Relaxed structures: CdSe0.1875Te0.8125/CdTe on CdTe(110)

Each layer is strained to the substrate's lattice, and an alloy is one quasirandom cell.

Bulk CdSe0.1875Te0.8125, strained in its (110) plane (16 Cd, 3 Se and 13 Te atoms), relaxed in r2SCAN+rVV10:
32
Lattice="9.232 0 0 0 13.056 0 0 0 9.0181" pbc="T T T"
Cd 4.516 6.4 1.146
Cd 4.618 13.018 1.142
Cd 0 0.074 1.22
Se 2.27 4.908 1.167
Te 6.954 4.922 1.164
Cd 0.091 6.507 1.216
Te 2.273 11.439 1.163
Te 6.961 11.437 1.163
Cd 2.217 3.256 3.294
Se 0.025 1.676 3.368
Te 4.598 1.685 3.368
Cd 7.021 3.165 3.374
Se 0.013 8.141 3.355
Te 4.603 8.155 3.359
Cd 2.212 9.688 3.382
Cd 7.02 9.67 3.372
Cd 0.01 0.094 5.543
Cd 0.005 6.598 5.542
Te 2.272 4.904 5.605
Te 6.96 4.91 5.599
Cd 4.613 6.486 5.622
Te 2.273 11.441 5.598
Te 6.96 11.438 5.601
Cd 4.608 13.04 5.621
Te 0.022 1.672 7.903
Te 4.592 1.676 7.904
Cd 6.934 3.275 7.897
Te 0.015 8.14 7.911
Te 4.603 8.142 7.915
Cd 2.297 9.8 7.889
Cd 6.937 9.777 7.899
Cd 2.292 3.364 7.988

A superlattice of the two layers (64 Cd, 6 Se and 58 Te atoms), relaxed in r2SCAN:
128
Lattice="9.232 0 0 0 13.056 0 0 0 36.5002" pbc="T T T"
Se 2.264 4.887 1.137
Te 6.955 4.915 1.13
Cd 4.503 6.373 1.127
Te 2.268 11.426 1.123
Te 6.965 11.425 1.133
Cd 4.617 12.996 1.127
Cd 0.001 0.069 1.217
Cd 0.099 6.493 1.205
Te 4.597 1.677 3.342
Cd 7.021 3.16 3.342
Cd 2.217 3.251 3.268
Se 0.014 8.133 3.34
Te 4.603 8.146 3.327
Cd 7.022 9.66 3.345
Se 0.024 1.671 3.358
Cd 2.212 9.681 3.351
Cd 0.01 0.08 5.525
Cd 0.004 6.588 5.524
Te 2.274 4.899 5.578
Te 6.958 4.902 5.573
Cd 4.614 6.482 5.595
Te 2.276 11.432 5.572
Te 6.959 11.427 5.574
Cd 4.611 13.032 5.596
Te 0.018 1.665 7.879
Te 4.592 1.664 7.882
Cd 6.93 3.269 7.875
Te 0.015 8.137 7.888
Te 4.603 8.133 7.892
Cd 2.301 9.794 7.867
Cd 6.934 9.768 7.874
Cd 2.293 3.352 7.955
Se 2.27 4.901 10.147
Cd 4.514 6.392 10.143
Cd 4.618 13.01 10.142
Cd 9.231 0.06 10.207
Te 6.952 4.913 10.165
Cd 0.09 6.495 10.201
Te 2.274 11.428 10.167
Te 6.958 11.425 10.158
Se 0.024 1.672 12.349
Cd 2.217 3.247 12.272
Se 0.015 8.127 12.346
Te 4.597 1.679 12.369
Cd 7.021 3.162 12.381
Te 4.601 8.137 12.365
Cd 7.02 9.648 12.362
Cd 2.212 9.675 12.388
Cd 0.006 0.081 14.514
Cd 0.001 6.596 14.541
Te 2.267 4.897 14.577
Te 6.963 4.898 14.622
Cd 4.614 6.469 14.634
Te 2.269 11.429 14.609
Te 6.964 11.429 14.578
Cd 4.613 13.013 14.608
Te 0.001 1.634 16.881
Te 4.611 1.638 16.895
Cd 2.299 3.282 16.904
Cd 6.928 3.266 16.925
Te 4.618 8.177 16.899
Te 9.23 8.176 16.887
Cd 2.303 9.811 16.924
Cd 6.929 9.818 16.905
Cd 0 0.007 19.194
Cd 4.616 0.023 19.208
Te 2.313 4.913 19.216
Te 6.92 4.907 19.224
Cd 9.227 6.537 19.196
Cd 4.622 6.554 19.211
Te 2.312 11.44 19.229
Te 6.92 11.439 19.22
Te 0 1.639 21.509
Te 4.617 1.643 21.525
Cd 2.307 3.27 21.525
Cd 6.926 3.272 21.529
Te 0 8.168 21.512
Te 4.617 8.173 21.528
Cd 2.307 9.8 21.528
Cd 6.925 9.804 21.526
Cd 0.001 0.013 23.824
Cd 4.616 0.008 23.83
Te 2.307 4.905 23.833
Te 6.926 4.907 23.831
Cd 0 6.539 23.824
Cd 4.616 6.534 23.83
Te 2.307 11.435 23.832
Te 6.926 11.436 23.834
Te 0.001 1.641 26.138
Te 4.615 1.643 26.137
Cd 2.307 3.276 26.146
Cd 6.926 3.271 26.134
Te 0.001 8.166 26.137
Te 4.616 8.168 26.137
Cd 2.307 9.799 26.134
Cd 6.926 9.799 26.139
Cd 0.001 0.011 28.45
Cd 4.616 0.007 28.442
Te 6.926 4.905 28.438
Cd 0.001 6.537 28.45
Cd 4.616 6.533 28.443
Te 2.307 11.434 28.437
Te 6.926 11.435 28.445
Te 2.307 4.9 28.463
Cd 6.926 3.266 30.739
Te 4.618 8.177 30.742
Cd 2.307 9.803 30.742
Te 0 1.632 30.768
Te 4.617 1.638 30.75
Cd 2.307 3.267 30.777
Te 9.231 8.172 30.758
Cd 6.926 9.812 30.759
Te 6.921 4.908 33.032
Cd 4.617 6.546 33.045
Te 2.312 11.437 33.046
Cd 0.003 0.011 33.09
Cd 4.614 0.024 33.07
Te 2.313 4.907 33.085
Cd 0.001 6.531 33.061
Te 6.921 11.43 33.08
Cd 6.927 3.278 35.338
Cd 2.306 9.781 35.328
Te 0.017 1.672 35.388
Te 4.599 1.668 35.374
Cd 2.303 3.339 35.442
Te 0.018 8.128 35.39
Te 4.601 8.123 35.381
Cd 6.929 9.75 35.36
